Relaxed surfaces of MnAl (C2/m)

Miller indices refer to the conventional cell with roughly a = 35.5 Å, b = 2.8 Å, c = 4.5 Å, beta = 97.2°. A slab's termination, or an adsorbate's site, needn't be the most stable one. Unless it was free, the lattice is the bulk crystal's, which may come from another functional.

A (100) slab (16 Al and 16 Mn atoms), relaxed in r2SCAN:
32
Lattice="2.7983 0 0 0 9.0467 0 0 0 29.6646" pbc="T T F"
Al 1.399 1.044 7.032
Al 1.399 5.567 7.032
Mn 0 3.305 7.116
Mn 0 7.829 7.116
Al 1.399 2.703 9.33
Al 1.399 7.226 9.33
Mn 0 0.454 9.353
Mn 0 4.978 9.353
Mn 0 2.195 11.535
Al 1.399 4.455 11.536
Mn 0 6.719 11.535
Al 1.399 8.978 11.536
Al 1.399 1.646 13.735
Mn 0 3.909 13.736
Al 1.399 6.17 13.735
Mn 0 8.432 13.736
Mn 0 1.095 15.929
Al 1.399 3.358 15.929
Mn 0 5.619 15.929
Al 1.399 7.881 15.929
Al 1.399 0.55 18.129
Mn 0 2.809 18.129
Al 1.399 5.073 18.129
Mn 0 7.332 18.129
Mn 0 0.026 20.312
Al 1.399 2.301 20.335
Mn 0 4.55 20.312
Al 1.399 6.825 20.335
Mn 0 1.699 22.549
Mn 0 6.222 22.549
Al 1.399 3.96 22.632
Al 1.399 8.484 22.632

A (001) slab (48 Al and 48 Mn atoms), relaxed in r2SCAN:
96
Lattice="2.7983 0 0 0 35.5705 0 0 0 27.3347" pbc="T T F"
Al 0 10.666 7.27
Mn 1.399 12.848 7.3
Al 1.399 28.451 7.27
Mn 0 30.634 7.3
Al 0 15.093 7.533
Al 1.399 32.878 7.533
Mn 1.399 17.321 7.889
Mn 0 35.106 7.889
Al 1.399 1.796 8.079
Al 0 19.581 8.079
Mn 0 4.04 8.436
Mn 1.399 21.825 8.436
Al 1.399 6.299 8.652
Al 0 24.084 8.652
Mn 0 8.588 8.963
Mn 1.399 26.373 8.963
Mn 1.399 10.899 9.438
Mn 0 28.685 9.438
Al 0 13.141 9.598
Al 1.399 30.927 9.598
Mn 1.399 15.384 9.891
Mn 0 33.169 9.891
Al 0 17.654 10.159
Al 1.399 35.439 10.159
Mn 0 2.101 10.452
Mn 1.399 19.887 10.452
Al 1.399 4.368 10.712
Al 0 22.153 10.712
Mn 0 6.602 10.992
Mn 1.399 24.388 10.992
Al 1.399 8.84 11.2
Al 0 26.625 11.2
Al 0 11.163 11.668
Al 1.399 28.948 11.668
Mn 1.399 13.4 11.85
Mn 0 31.185 11.85
Al 0 15.645 12.129
Al 1.399 33.43 12.129
Mn 0 0.113 12.407
Mn 1.399 17.899 12.407
Al 1.399 2.358 12.68
Al 0 20.143 12.68
Mn 0 4.602 12.952
Mn 1.399 22.387 12.952
Al 1.399 6.842 13.231
Al 0 24.627 13.231
Mn 0 9.088 13.477
Mn 1.399 26.874 13.477
Mn 1.399 11.42 13.858
Mn 0 29.205 13.858
Al 0 13.667 14.104
Al 1.399 31.452 14.104
Mn 1.399 15.906 14.383
Mn 0 33.692 14.383
Al 1.399 0.366 14.654
Al 0 18.151 14.654
Mn 0 2.61 14.928
Mn 1.399 20.395 14.928
Al 1.399 4.864 15.206
Al 0 22.649 15.206
Mn 0 7.108 15.484
Mn 1.399 24.893 15.484
Al 1.399 9.346 15.666
Al 0 27.131 15.666
Al 0 11.669 16.134
Al 1.399 29.454 16.134
Mn 1.399 13.906 16.343
Mn 0 31.691 16.343
Al 0 16.14 16.623
Al 1.399 33.926 16.623
Mn 0 0.622 16.882
Mn 1.399 18.407 16.882
Al 1.399 2.855 17.175
Al 0 20.64 17.175
Mn 0 5.125 17.443
Mn 1.399 22.91 17.443
Al 1.399 7.367 17.736
Al 0 25.152 17.736
Mn 0 9.609 17.896
Mn 1.399 27.394 17.896
Mn 1.399 11.92 18.372
Mn 0 29.706 18.372
Al 0 14.21 18.683
Al 1.399 31.995 18.683
Mn 1.399 16.469 18.899
Mn 0 34.254 18.899
Al 1.399 0.927 19.255
Al 0 18.712 19.255
Mn 0 3.187 19.446
Mn 1.399 20.973 19.446
Al 1.399 5.415 19.802
Al 0 23.2 19.802
Mn 0 7.66 20.034
Mn 1.399 25.445 20.034
Al 1.399 9.842 20.065
Al 0 27.628 20.065
